Relaxed structures: P-6m2 GaSe(0001) on Immm Na2PtO2(010)

5 cells of GaSe(0001) on 2 of Na2PtO2(010), with [10-10] along [100]; the film is strained by −0.5% and −3.7% in the plane and +1.4% along its normal. The learned potential PET-MAD placed the film on the substrate, for up to three pairs of terminations. DFT then relaxed up to 6 Å on each side of the interface, with the rest of the substrate held and the rest of the film rigid, and the same atoms of each slab alone.

The interface (40 Ga, 32 Na, 32 O, 16 Pt and 40 Se atoms), relaxed in r2SCAN+rVV10:
160
Lattice="-6.2719 0 0 -3.1359 -9.351 0 0 0 61.44" pbc="T T F"
Na -7.84 -7.538 6.728
Na -4.704 -7.538 6.728
O -6.272 -5.973 6.715
O -3.136 -5.973 6.715
O -6.273 -3.376 6.709
O -3.137 -3.376 6.709
Na -4.702 -1.811 6.733
Na -1.566 -1.811 6.733
Pt -4.706 -4.676 6.751
Pt -1.57 -4.676 6.751
Pt -3.138 -0.002 8.91
Pt -0.002 -0.002 8.91
O -7.843 -8.036 8.953
O -4.707 -8.036 8.953
Na -6.276 -6.289 8.988
Na -3.14 -6.289 8.988
Na -6.271 -3.061 8.987
Na -3.135 -3.061 8.987
O -4.705 -1.317 8.954
O -1.569 -1.317 8.954
Na -7.84 -7.705 11.242
Na -4.704 -7.705 11.242
O -6.272 -6 11.242
O -3.136 -6 11.242
Pt -4.704 -4.676 11.242
Pt -1.568 -4.676 11.242
O -6.272 -3.351 11.242
O -3.136 -3.351 11.242
Na -4.704 -1.646 11.242
Na -1.568 -1.646 11.242
O -7.84 -8.026 13.512
O -4.704 -8.026 13.512
Na -6.272 -6.321 13.512
Na -3.136 -6.321 13.512
Na -6.272 -3.03 13.512
Na -3.136 -3.03 13.512
O -4.704 -1.325 13.512
O -1.568 -1.325 13.512
Pt -3.136 0 13.512
Pt 0 0 13.512
Na -7.84 -7.705 15.781
Na -4.704 -7.705 15.781
O -6.272 -6 15.781
O -3.136 -6 15.781
Pt -4.704 -4.676 15.781
Pt -1.568 -4.676 15.781
O -6.272 -3.351 15.781
O -3.136 -3.351 15.781
Na -4.704 -1.646 15.781
Na -1.568 -1.646 15.781
Pt -9.392 -9.344 18.021
Pt -6.256 -9.346 18.02
O -7.823 -8.026 18.034
O -4.689 -8.026 18.035
O -4.69 -1.313 18.03
O -1.551 -1.313 18.031
Na -6.256 -6.313 18.07
Na -3.12 -6.316 18.058
Na -6.257 -3.027 18.073
Na -3.121 -3.023 18.062
Na -7.807 -7.729 20.304
Na -4.68 -7.728 20.305
O -3.106 -5.973 20.333
O -3.106 -3.345 20.343
Na -4.678 -1.592 20.302
Na -1.533 -1.591 20.303
O -6.242 -5.973 20.372
Pt -7.81 -4.659 20.385
Pt -4.674 -4.659 20.384
O -6.242 -3.345 20.383
Pt -9.369 -9.319 22.505
Pt -6.233 -9.333 22.491
O -7.798 -8.017 22.538
O -4.666 -8.014 22.54
O -4.667 -1.288 22.532
O -1.526 -1.286 22.536
Na -3.097 -6.452 22.563
Na -6.234 -6.449 22.631
Na -6.234 -2.854 22.638
Na -3.097 -2.845 22.568
Se -6.079 -8.605 25.497
Se -6.089 -4.867 25.53
Se -6.083 -1.132 25.503
Se -2.953 -6.737 25.56
Se -2.952 -3.001 25.569
Ga -8.163 -8.636 26.716
Ga -5.078 -6.774 26.746
Ga -1.899 -1.09 26.723
Ga -1.945 -4.877 26.753
Ga -5.087 -2.962 26.75
Ga -8.2 -8.609 29.152
Ga -5.062 -6.731 29.169
Ga -1.921 -4.866 29.176
Ga -5.062 -3.003 29.173
Ga -1.927 -1.125 29.155
Se -6.083 -8.608 30.355
Se -2.947 -6.737 30.355
Se -6.083 -4.867 30.355
Se -2.947 -2.997 30.355
Se -6.083 -1.127 30.355
Se -8.181 -8.605 33.668
Se -5.045 -6.735 33.668
Se -1.909 -4.865 33.668
Se -5.045 -2.995 33.668
Se -1.909 -1.124 33.668
Ga -4.021 -8.605 34.859
Ga -7.156 -6.735 34.859
Ga -4.021 -4.865 34.859
Ga -7.156 -2.995 34.859
Ga -4.021 -1.125 34.859
Ga -4.024 -8.608 37.289
Ga -7.16 -6.738 37.289
Ga -4.024 -4.867 37.289
Ga -7.16 -2.997 37.289
Ga -4.024 -1.127 37.289
Se -8.184 -8.607 38.48
Se -5.048 -6.737 38.48
Se -1.913 -4.867 38.48
Se -5.048 -2.996 38.48
Se -1.913 -1.126 38.48
Se -6.079 -8.606 41.794
Se -2.943 -6.736 41.794
Se -6.079 -4.865 41.794
Se -2.943 -2.995 41.794
Se -6.079 -1.125 41.794
Ga -8.191 -8.606 42.986
Ga -5.055 -6.736 42.986
Ga -1.919 -4.865 42.986
Ga -5.055 -2.995 42.986
Ga -1.919 -1.125 42.986
Ga -8.195 -8.608 45.416
Ga -5.059 -6.738 45.416
Ga -1.923 -4.868 45.416
Ga -5.059 -2.998 45.416
Ga -1.923 -1.127 45.416
Se -6.083 -8.608 46.608
Se -2.947 -6.737 46.608
Se -6.083 -4.867 46.608
Se -2.947 -2.997 46.608
Se -6.083 -1.127 46.608
Se -8.181 -8.605 49.922
Se -5.045 -6.735 49.922
Se -1.909 -4.865 49.922
Se -5.045 -2.995 49.922
Se -1.909 -1.124 49.922
Ga -4.021 -8.606 51.114
Ga -7.157 -6.736 51.114
Ga -4.021 -4.865 51.114
Ga -7.157 -2.995 51.114
Ga -4.021 -1.125 51.114
Ga -4.03 -8.606 53.549
Ga -7.166 -6.736 53.549
Ga -4.03 -4.866 53.549
Ga -7.166 -2.995 53.549
Ga -4.03 -1.125 53.549
Se -8.189 -8.605 54.743
Se -5.053 -6.735 54.743
Se -1.917 -4.864 54.743
Se -5.053 -2.994 54.743
Se -1.917 -1.124 54.743

The strained slab of P-6m2 GaSe(0001) alone (40 Ga and 40 Se atoms), relaxed in r2SCAN+rVV10:
80
Lattice="-6.2719 0 0 -3.1359 -9.351 0 0 0 43.2" pbc="T T F"
Se -6.082 -8.602 6.997
Se -2.947 -6.732 6.997
Se -6.081 -4.861 6.997
Se -2.945 -2.992 6.996
Se -6.082 -1.12 6.997
Ga -8.195 -8.603 8.19
Ga -5.059 -6.732 8.19
Ga -1.923 -4.863 8.19
Ga -5.059 -2.991 8.19
Ga -1.924 -1.122 8.191
Ga -8.187 -8.602 10.624
Ga -5.051 -6.732 10.625
Ga -1.915 -4.862 10.624
Ga -5.051 -2.991 10.624
Ga -1.915 -1.121 10.624
Se -6.074 -8.601 11.816
Se -2.938 -6.731 11.816
Se -6.074 -4.861 11.816
Se -2.938 -2.991 11.816
Se -6.074 -1.121 11.816
Se -8.172 -8.599 15.13
Se -5.036 -6.729 15.13
Se -1.9 -4.858 15.13
Se -5.036 -2.988 15.13
Se -1.9 -1.118 15.13
Ga -4.011 -8.599 16.321
Ga -7.147 -6.729 16.321
Ga -4.011 -4.859 16.321
Ga -7.147 -2.989 16.321
Ga -4.011 -1.118 16.321
Ga -4.014 -8.601 18.75
Ga -7.15 -6.731 18.75
Ga -4.014 -4.861 18.75
Ga -7.15 -2.991 18.75
Ga -4.014 -1.121 18.75
Se -8.175 -8.601 19.942
Se -5.039 -6.731 19.942
Se -1.903 -4.86 19.942
Se -5.039 -2.99 19.942
Se -1.903 -1.12 19.942
Se -6.069 -8.6 23.256
Se -2.933 -6.729 23.256
Se -6.069 -4.859 23.256
Se -2.933 -2.989 23.256
Se -6.069 -1.119 23.256
Ga -8.182 -8.6 24.448
Ga -5.046 -6.729 24.448
Ga -1.91 -4.859 24.448
Ga -5.046 -2.989 24.448
Ga -1.91 -1.119 24.448
Ga -8.186 -8.602 26.877
Ga -5.05 -6.732 26.877
Ga -1.914 -4.862 26.877
Ga -5.05 -2.991 26.877
Ga -1.914 -1.121 26.877
Se -6.074 -8.601 28.07
Se -2.938 -6.731 28.07
Se -6.074 -4.861 28.07
Se -2.938 -2.991 28.07
Se -6.074 -1.121 28.07
Se -8.172 -8.599 31.383
Se -5.036 -6.729 31.383
Se -1.9 -4.858 31.383
Se -5.036 -2.988 31.383
Se -1.9 -1.118 31.383
Ga -4.012 -8.599 32.575
Ga -7.148 -6.729 32.575
Ga -4.012 -4.859 32.575
Ga -7.148 -2.989 32.575
Ga -4.012 -1.119 32.575
Ga -4.021 -8.6 35.01
Ga -7.157 -6.73 35.01
Ga -4.021 -4.859 35.01
Ga -7.157 -2.989 35.01
Ga -4.021 -1.119 35.01
Se -8.18 -8.599 36.204
Se -5.044 -6.728 36.204
Se -1.908 -4.858 36.204
Se -5.044 -2.988 36.204
Se -1.908 -1.118 36.204

The interface (40 Ga, 32 Na, 32 O, 16 Pt and 40 Se atoms), relaxed in r2SCAN+rVV10:
160
Lattice="-6.2719 0 0 -3.1359 -9.351 0 0 0 61.44" pbc="T T F"
Na -7.84 -7.538 6.724
Na -4.704 -7.538 6.724
O -6.272 -5.973 6.71
O -3.136 -5.973 6.71
Pt -4.706 -4.676 6.746
Pt -1.57 -4.676 6.746
O -6.273 -3.376 6.704
O -3.137 -3.376 6.704
Na -4.702 -1.811 6.728
Na -1.566 -1.811 6.728
O -7.843 -8.036 8.949
O -4.707 -8.036 8.949
O -4.705 -1.317 8.949
O -1.569 -1.317 8.949
Pt -3.138 -0.002 8.906
Pt -0.002 -0.002 8.906
Na -6.276 -6.289 8.983
Na -3.14 -6.289 8.983
Na -6.271 -3.061 8.983
Na -3.135 -3.061 8.983
Na -7.84 -7.705 11.238
Na -4.704 -7.705 11.238
O -6.272 -6 11.238
O -3.136 -6 11.238
Pt -4.704 -4.676 11.238
Pt -1.568 -4.676 11.238
O -6.272 -3.351 11.238
O -3.136 -3.351 11.238
Na -4.704 -1.646 11.238
Na -1.568 -1.646 11.238
O -7.84 -8.026 13.507
O -4.704 -8.026 13.507
Na -6.272 -6.321 13.507
Na -3.136 -6.321 13.507
Na -6.272 -3.03 13.507
Na -3.136 -3.03 13.507
O -4.704 -1.325 13.507
O -1.568 -1.325 13.507
Pt -3.136 0 13.507
Pt 0 0 13.507
Na -7.84 -7.705 15.777
Na -4.704 -7.705 15.777
O -6.272 -6 15.777
O -3.136 -6 15.777
Pt -4.704 -4.676 15.777
Pt -1.568 -4.676 15.777
O -6.272 -3.351 15.777
O -3.136 -3.351 15.777
Na -4.704 -1.646 15.777
Na -1.568 -1.646 15.777
Pt -9.403 -9.349 18.017
Pt -6.267 -9.35 18.015
O -7.834 -8.03 18.029
O -4.7 -8.03 18.029
O -4.7 -1.317 18.028
O -1.562 -1.317 18.028
Na -6.267 -6.317 18.065
Na -3.131 -6.32 18.056
Na -6.267 -3.03 18.067
Na -3.132 -3.027 18.059
Na -7.827 -7.739 20.3
Na -4.698 -7.738 20.3
O -3.126 -5.983 20.336
O -3.126 -3.355 20.342
Na -4.696 -1.6 20.301
Na -1.554 -1.601 20.299
O -6.262 -5.983 20.366
Pt -7.83 -4.669 20.381
Pt -4.694 -4.669 20.38
O -6.262 -3.355 20.372
Pt -9.396 -9.335 22.509
Pt -6.26 -9.346 22.483
O -7.828 -8.03 22.535
O -4.693 -8.029 22.533
O -4.695 -1.302 22.535
O -1.554 -1.3 22.531
Na -6.261 -6.466 22.62
Na -3.125 -6.465 22.568
Na -6.261 -2.869 22.625
Na -3.124 -2.859 22.572
Se -6.205 -8.858 25.496
Se -6.219 -5.115 25.536
Se -6.212 -1.381 25.509
Se -3.08 -6.989 25.553
Se -3.083 -3.253 25.567
Ga -8.29 -8.879 26.715
Ga -5.201 -7.025 26.742
Ga -2.033 -1.341 26.726
Ga -2.076 -5.135 26.753
Ga -5.219 -3.213 26.752
Ga -8.328 -8.859 29.151
Ga -5.19 -6.982 29.167
Ga -2.05 -5.116 29.177
Ga -5.189 -3.253 29.174
Ga -2.054 -1.377 29.157
Se -6.211 -8.858 30.354
Se -3.075 -6.988 30.354
Se -6.211 -5.118 30.354
Se -3.075 -3.247 30.354
Se -6.211 -1.377 30.354
Se -4.106 -8.857 33.667
Se -7.241 -6.987 33.667
Se -4.106 -5.117 33.667
Se -7.241 -3.246 33.667
Se -4.106 -1.376 33.667
Ga -6.218 -8.857 34.859
Ga -3.082 -6.987 34.859
Ga -6.218 -5.117 34.859
Ga -3.082 -3.246 34.859
Ga -6.218 -1.376 34.859
Ga -6.222 -8.859 37.289
Ga -3.086 -6.989 37.289
Ga -6.222 -5.119 37.289
Ga -3.086 -3.249 37.289
Ga -6.222 -1.378 37.289
Se -4.11 -8.859 38.482
Se -7.246 -6.988 38.482
Se -4.11 -5.118 38.482
Se -7.246 -3.248 38.482
Se -4.11 -1.378 38.482
Se -6.208 -8.856 41.795
Se -3.072 -6.986 41.795
Se -6.208 -5.116 41.795
Se -3.072 -3.246 41.795
Se -6.208 -1.375 41.795
Ga -8.319 -8.857 42.986
Ga -5.183 -6.986 42.986
Ga -2.047 -5.116 42.986
Ga -5.183 -3.246 42.986
Ga -2.047 -1.376 42.986
Ga -8.322 -8.859 45.416
Ga -5.186 -6.989 45.416
Ga -2.05 -5.119 45.416
Ga -5.186 -3.248 45.416
Ga -2.05 -1.378 45.416
Se -6.211 -8.858 46.607
Se -3.075 -6.988 46.607
Se -6.211 -5.118 46.607
Se -3.075 -3.247 46.607
Se -6.211 -1.377 46.607
Se -4.106 -8.857 49.921
Se -7.241 -6.987 49.921
Se -4.106 -5.117 49.921
Se -7.241 -3.246 49.921
Se -4.106 -1.376 49.921
Ga -6.218 -8.857 51.112
Ga -3.082 -6.987 51.112
Ga -6.218 -5.117 51.112
Ga -3.082 -3.247 51.112
Ga -6.218 -1.376 51.112
Ga -6.226 -8.857 53.547
Ga -3.09 -6.987 53.547
Ga -6.226 -5.117 53.547
Ga -3.09 -3.247 53.547
Ga -6.226 -1.377 53.547
Se -4.112 -8.856 54.74
Se -7.248 -6.986 54.74
Se -4.112 -5.116 54.74
Se -7.248 -3.246 54.74
Se -4.112 -1.375 54.74

The strained slab of P-6m2 GaSe(0001) alone (40 Ga and 40 Se atoms), relaxed in r2SCAN+rVV10:
80
Lattice="-6.2719 0 0 -3.1359 -9.351 0 0 0 43.2" pbc="T T F"
Se -6.218 -8.855 6.997
Se -3.081 -6.984 6.996
Se -6.219 -5.114 6.997
Se -3.084 -3.244 6.997
Se -6.218 -1.374 6.997
Ga -8.331 -8.855 8.191
Ga -5.195 -6.985 8.19
Ga -2.06 -5.115 8.191
Ga -5.197 -3.245 8.191
Ga -2.059 -1.375 8.19
Ga -8.324 -8.855 10.624
Ga -5.188 -6.985 10.624
Ga -2.051 -5.114 10.624
Ga -5.188 -3.245 10.625
Ga -2.052 -1.374 10.625
Se -6.211 -8.854 11.817
Se -3.075 -6.984 11.817
Se -6.211 -5.114 11.817
Se -3.075 -3.244 11.817
Se -6.211 -1.374 11.817
Se -4.105 -8.853 15.131
Se -7.241 -6.983 15.131
Se -4.105 -5.113 15.131
Se -7.241 -3.243 15.131
Se -4.105 -1.372 15.131
Ga -6.218 -8.853 16.323
Ga -3.082 -6.983 16.323
Ga -6.218 -5.113 16.323
Ga -3.082 -3.243 16.323
Ga -6.218 -1.373 16.323
Ga -6.222 -8.856 18.752
Ga -3.086 -6.986 18.752
Ga -6.222 -5.115 18.752
Ga -3.086 -3.245 18.752
Ga -6.222 -1.375 18.752
Se -4.11 -8.855 19.945
Se -7.246 -6.985 19.945
Se -4.11 -5.115 19.945
Se -7.246 -3.244 19.945
Se -4.11 -1.374 19.945
Se -6.207 -8.853 23.259
Se -3.071 -6.982 23.259
Se -6.207 -5.112 23.259
Se -3.071 -3.242 23.259
Se -6.207 -1.372 23.259
Ga -8.319 -8.853 24.45
Ga -5.183 -6.983 24.45
Ga -2.047 -5.112 24.45
Ga -5.183 -3.242 24.45
Ga -2.047 -1.372 24.45
Ga -8.322 -8.855 26.879
Ga -5.186 -6.985 26.879
Ga -2.05 -5.115 26.879
Ga -5.186 -3.245 26.879
Ga -2.05 -1.374 26.879
Se -6.211 -8.854 28.071
Se -3.075 -6.984 28.071
Se -6.211 -5.114 28.071
Se -3.075 -3.244 28.071
Se -6.211 -1.374 28.071
Se -4.105 -8.853 31.385
Se -7.241 -6.983 31.385
Se -4.105 -5.113 31.385
Se -7.241 -3.243 31.385
Se -4.105 -1.372 31.385
Ga -6.218 -8.854 32.576
Ga -3.082 -6.983 32.576
Ga -6.218 -5.113 32.576
Ga -3.082 -3.243 32.576
Ga -6.218 -1.373 32.576
Ga -6.226 -8.854 35.011
Ga -3.09 -6.984 35.011
Ga -6.226 -5.114 35.011
Ga -3.09 -3.243 35.011
Ga -6.226 -1.373 35.011
Se -4.112 -8.853 36.204
Se -7.248 -6.982 36.204
Se -4.112 -5.112 36.204
Se -7.248 -3.242 36.204
Se -4.112 -1.372 36.204
